Relaxed structures from a DFT study of N(CH3)3 adsorbed on Al/Co-terminated CoAl(110)

They can include metastable forms and reference structures, such as a clean host or a free molecule. Learned potentials proposed many of the starting structures, and made any amorphous part.

A slab (Al32C3Co32H9N), relaxed in rev-vdW-DF2 with the first 32 atoms held:
77
Lattice="9.8332 0 0 -3.2777 9.2708 0 0 0 22.5" pbc="T T F"
Al 0 0 6
Co 2.458 0 6
Al 4.917 0 6
Co 7.375 0 6
Co -0.819 2.318 6
Al 1.639 2.318 6
Co 4.097 2.318 6
Al 6.555 2.318 6
Al -1.639 4.635 6
Co 0.819 4.635 6
Al 3.278 4.635 6
Co 5.736 4.635 6
Co -2.458 6.953 6
Al 0 6.953 6
Co 2.458 6.953 6
Al 4.917 6.953 6
Co 0.819 1.159 8.007
Al 3.278 1.159 8.007
Co 5.736 1.159 8.007
Al 8.194 1.159 8.007
Al 0 3.477 8.007
Co 2.458 3.477 8.007
Al 4.917 3.477 8.007
Co 7.375 3.477 8.007
Co -0.819 5.794 8.007
Al 1.639 5.794 8.007
Co 4.097 5.794 8.007
Al 6.555 5.794 8.007
Al -1.639 8.112 8.007
Co 0.819 8.112 8.007
Al 3.278 8.112 8.007
Co 5.736 8.112 8.007
Al -0.001 0.002 10.015
Al 4.921 0.006 10.015
Al 1.638 2.315 10.014
Co 4.094 2.32 9.993
Al 6.551 2.311 10.015
Co 9.007 2.317 9.988
Co 0.802 4.648 10.007
Al 3.28 4.637 10.014
Co 5.739 4.631 9.989
Co -2.44 6.94 10.002
Co 2.456 6.959 9.988
Al 4.914 6.953 10.015
Co -0.814 9.27 9.988
Co 4.1 9.268 9.995
Al -1.633 4.643 10.065
Al -0.005 6.946 10.066
Co 0.819 1.158 11.942
Co 5.734 1.159 11.949
Co 7.347 3.438 11.945
Co 2.446 3.485 11.93
Co 4.098 5.795 11.943
Co 5.745 8.105 11.936
Co 0.845 8.151 11.946
Al 8.194 1.14 12.148
Al 3.276 1.179 12.141
Al -0.009 3.446 12.062
Al 4.896 3.471 12.14
Al 1.664 5.814 12.062
Al 6.532 5.788 12.059
Al -1.64 8.136 12.058
Al 3.294 8.118 12.149
Co -0.817 5.79 12.208
N -0.813 5.771 14.444
H 7.721 4.093 14.587
H 0.125 7.669 14.632
H 0.356 4.002 14.682
H 1.289 5.524 14.698
H 6.911 5.684 14.705
H -1.666 7.704 14.701
C 0.351 5.048 15.016
C 7.806 5.113 14.99
C -0.768 7.146 15.005
H 0.297 5.071 16.122
H 7.863 5.075 16.095
H -0.738 7.1 16.111

A slab (Al32C3Co32H9N), relaxed in rev-vdW-DF2 with the first 32 atoms held:
77
Lattice="9.8332 0 0 -3.2777 9.2708 0 0 0 22.5" pbc="T T F"
Al 0 0 6
Co 2.458 0 6
Al 4.917 0 6
Co 7.375 0 6
Co -0.819 2.318 6
Al 1.639 2.318 6
Co 4.097 2.318 6
Al 6.555 2.318 6
Al -1.639 4.635 6
Co 0.819 4.635 6
Al 3.278 4.635 6
Co 5.736 4.635 6
Co -2.458 6.953 6
Al 0 6.953 6
Co 2.458 6.953 6
Al 4.917 6.953 6
Co 0.819 1.159 8.007
Al 3.278 1.159 8.007
Co 5.736 1.159 8.007
Al 8.194 1.159 8.007
Al 0 3.477 8.007
Co 2.458 3.477 8.007
Al 4.917 3.477 8.007
Co 7.375 3.477 8.007
Co -0.819 5.794 8.007
Al 1.639 5.794 8.007
Co 4.097 5.794 8.007
Al 6.555 5.794 8.007
Al -1.639 8.112 8.007
Co 0.819 8.112 8.007
Al 3.278 8.112 8.007
Co 5.736 8.112 8.007
Co 2.46 0.002 9.998
Al 4.916 0 10.017
Co 7.373 0.003 9.992
Co -0.817 2.315 9.994
Al 1.639 2.318 10.021
Co 4.095 2.315 9.998
Al 6.554 2.32 10.015
Al -1.64 4.636 10.018
Co 0.823 4.634 9.994
Al 3.28 4.634 10.014
Co 5.744 4.647 10.017
Co 7.367 6.942 10.015
Al -0.003 6.953 10.015
Co 2.455 6.953 9.993
Al 4.918 6.952 10.022
Al -3.276 9.269 10.014
Co 0.814 1.157 11.944
Co 5.735 1.157 11.94
Co 2.458 3.482 11.944
Co 7.372 3.49 11.932
Co -0.833 5.793 11.932
Co 4.103 5.787 11.933
Co 0.82 8.113 11.94
Co 5.745 8.108 11.932
Al 3.275 1.16 12.144
Al 8.192 1.16 12.131
Al -0.002 3.479 12.127
Al 4.916 3.477 12.108
Al 1.635 5.796 12.131
Al -1.64 8.111 12.108
Al 3.281 8.11 12.115
Al 6.551 5.799 12.493
N 6.554 5.779 14.729
H 7.44 3.857 14.793
H -1.175 6.003 14.818
H 4.449 5.955 14.847
H 5.659 3.866 14.905
H -2.1 7.527 14.921
H 5.335 7.5 14.885
C 6.575 4.385 15.22
C -2.076 6.475 15.235
C 5.344 6.46 15.239
H 6.636 4.372 16.324
H -2.047 6.427 16.339
H 5.332 6.439 16.345

A slab (Al32C3Co32H9N), relaxed in rev-vdW-DF2 with the first 32 atoms held:
77
Lattice="9.8332 0 0 -3.2777 9.2708 0 0 0 22.5" pbc="T T F"
Al 0 0 6
Co 2.458 0 6
Al 4.917 0 6
Co 7.375 0 6
Co -0.819 2.318 6
Al 1.639 2.318 6
Co 4.097 2.318 6
Al 6.555 2.318 6
Al -1.639 4.635 6
Co 0.819 4.635 6
Al 3.278 4.635 6
Co 5.736 4.635 6
Co -2.458 6.953 6
Al 0 6.953 6
Co 2.458 6.953 6
Al 4.917 6.953 6
Co 0.819 1.159 8.007
Al 3.278 1.159 8.007
Co 5.736 1.159 8.007
Al 8.194 1.159 8.007
Al 0 3.477 8.007
Co 2.458 3.477 8.007
Al 4.917 3.477 8.007
Co 7.375 3.477 8.007
Co -0.819 5.794 8.007
Al 1.639 5.794 8.007
Co 4.097 5.794 8.007
Al 6.555 5.794 8.007
Al -1.639 8.112 8.007
Co 0.819 8.112 8.007
Al 3.278 8.112 8.007
Co 5.736 8.112 8.007
Co 2.46 0.002 9.998
Al 4.916 0 10.017
Co 7.373 0.003 9.992
Co -0.817 2.315 9.994
Al 1.639 2.318 10.021
Co 4.095 2.315 9.998
Al 6.554 2.32 10.015
Al -1.64 4.636 10.018
Co 0.823 4.634 9.994
Al 3.28 4.634 10.014
Co 5.745 4.647 10.016
Co 7.367 6.941 10.015
Al -0.003 6.953 10.015
Co 2.455 6.953 9.993
Al 4.918 6.952 10.022
Al -3.276 9.269 10.014
Co 0.814 1.157 11.944
Co 5.735 1.157 11.94
Co 2.458 3.482 11.944
Co 7.373 3.489 11.931
Co -0.833 5.793 11.932
Co 4.103 5.787 11.932
Co 0.821 8.113 11.94
Co 5.745 8.108 11.932
Al 3.275 1.16 12.144
Al 8.192 1.16 12.131
Al -0.001 3.478 12.127
Al 4.916 3.477 12.108
Al 1.635 5.796 12.131
Al -1.64 8.111 12.109
Al 3.282 8.11 12.115
Al 6.551 5.798 12.492
N 6.558 5.776 14.728
H 7.414 3.84 14.788
H -1.167 5.969 14.811
H 5.634 3.877 14.903
H 4.456 5.982 14.851
H -2.07 7.506 14.923
H 5.365 7.515 14.886
C 6.558 4.381 15.217
C -2.061 6.452 15.233
C 5.359 6.475 15.241
H 6.621 4.366 16.321
H -2.028 6.4 16.337
H 5.35 6.455 16.347

A slab (Al32C3Co32H9N), relaxed in rev-vdW-DF2 with the first 32 atoms held:
77
Lattice="9.8332 0 0 -3.2777 9.2708 0 0 0 22.5" pbc="T T F"
Al 0 0 6
Co 2.458 0 6
Al 4.917 0 6
Co 7.375 0 6
Co -0.819 2.318 6
Al 1.639 2.318 6
Co 4.097 2.318 6
Al 6.555 2.318 6
Al -1.639 4.635 6
Co 0.819 4.635 6
Al 3.278 4.635 6
Co 5.736 4.635 6
Co -2.458 6.953 6
Al 0 6.953 6
Co 2.458 6.953 6
Al 4.917 6.953 6
Co 0.819 1.159 8.007
Al 3.278 1.159 8.007
Co 5.736 1.159 8.007
Al 8.194 1.159 8.007
Al 0 3.477 8.007
Co 2.458 3.477 8.007
Al 4.917 3.477 8.007
Co 7.375 3.477 8.007
Co -0.819 5.794 8.007
Al 1.639 5.794 8.007
Co 4.097 5.794 8.007
Al 6.555 5.794 8.007
Al -1.639 8.112 8.007
Co 0.819 8.112 8.007
Al 3.278 8.112 8.007
Co 5.736 8.112 8.007
Co 2.453 0.001 9.988
Co 7.371 0.003 9.995
Co -0.818 2.312 9.988
Co 4.079 2.33 10.002
Al 6.557 2.318 10.015
Co 0.837 4.623 10.007
Co 5.733 4.64 9.989
Al 8.191 4.634 10.014
Co -2.455 6.951 9.992
Al 0 6.956 10.014
Co 2.464 6.954 9.988
Al 4.921 6.96 10.015
Al 1.64 9.269 10.015
Al 6.551 9.265 10.015
Al 1.643 2.325 10.066
Al 3.272 4.628 10.065
Co 0.793 1.119 11.946
Co 5.726 1.166 11.936
Co 7.374 3.476 11.943
Co -0.808 5.786 11.929
Co 4.124 5.833 11.945
Co 0.819 8.113 11.942
Co 5.738 8.112 11.949
Al 3.277 1.135 12.057
Al 8.177 1.153 12.149
Al -0.025 3.457 12.061
Al 4.94 3.482 12.059
Al 1.647 5.825 12.062
Al 6.575 5.8 12.139
Al -1.637 8.091 12.142
Al 3.278 8.131 12.147
Co 2.455 3.481 12.207
N 2.448 3.5 14.443
H 1.557 1.581 14.633
H 3.708 5.208 14.582
H 3.347 1.588 14.695
H 4.554 3.637 14.707
H 0.341 3.69 14.696
H 1.231 5.237 14.679
C 2.438 2.124 15.002
C 1.265 4.192 15.014
C 3.646 4.189 14.988
H 2.413 2.17 16.108
H 1.32 4.17 16.119
H 3.584 4.228 16.093

A slab (Al32C3Co32H9N), relaxed in rev-vdW-DF2 with the first 32 atoms held:
77
Lattice="9.8332 0 0 -3.2777 9.2708 0 0 0 22.5" pbc="T T F"
Al 0 0 6
Co 2.458 0 6
Al 4.917 0 6
Co 7.375 0 6
Co -0.819 2.318 6
Al 1.639 2.318 6
Co 4.097 2.318 6
Al 6.555 2.318 6
Al -1.639 4.635 6
Co 0.819 4.635 6
Al 3.278 4.635 6
Co 5.736 4.635 6
Co -2.458 6.953 6
Al 0 6.953 6
Co 2.458 6.953 6
Al 4.917 6.953 6
Co 0.819 1.159 8.007
Al 3.278 1.159 8.007
Co 5.736 1.159 8.007
Al 8.194 1.159 8.007
Al 0 3.477 8.007
Co 2.458 3.477 8.007
Al 4.917 3.477 8.007
Co 7.375 3.477 8.007
Co -0.819 5.794 8.007
Al 1.639 5.794 8.007
Co 4.097 5.794 8.007
Al 6.555 5.794 8.007
Al -1.639 8.112 8.007
Co 0.819 8.112 8.007
Al 3.278 8.112 8.007
Co 5.736 8.112 8.007
Al 0 0 10.012
Co 2.46 0.001 9.99
Al 4.918 -0.001 10.011
Al 1.642 2.316 10.019
Co 4.097 2.316 9.99
Al 6.554 2.314 10.04
Co 9.003 2.321 10.001
Al -1.639 4.636 10.031
Co 0.812 4.644 10.001
Al 3.278 4.636 10.012
Co 5.743 4.627 9.997
Co -2.448 6.949 9.997
Al 0.003 6.956 10.04
Co 2.46 6.953 9.994
Al 4.914 6.955 10.02
Co 4.098 9.269 9.994
Co 0.81 1.149 11.938
Co 5.716 1.128 11.947
Co 2.465 3.489 11.939
Co 4.093 5.779 11.943
Co 0.842 8.142 11.947
Co 5.749 8.12 11.943
Co 7.386 3.482 12.008
Co -0.821 5.783 12.007
Al 8.183 1.142 12.119
Al 3.264 1.169 12.146
Al 0.031 3.455 12.067
Al 4.906 3.458 12.108
Al 1.651 5.811 12.12
Al 6.524 5.816 12.058
Al -1.626 8.129 12.106
Al 3.295 8.1 12.153
H 7.453 3.565 13.912
H -0.9 5.719 13.907
H 0.205 3.392 14.759
C 7.289 3.811 15.041
C -1.195 5.789 15.035
H 6.379 4.424 15.085
H -2.101 6.41 15.07
H 7.13 2.839 15.526
H -0.353 6.298 15.521
N -1.422 4.496 15.583
C -0.227 3.684 15.741
H -0.47 2.766 16.293
H 0.537 4.25 16.293
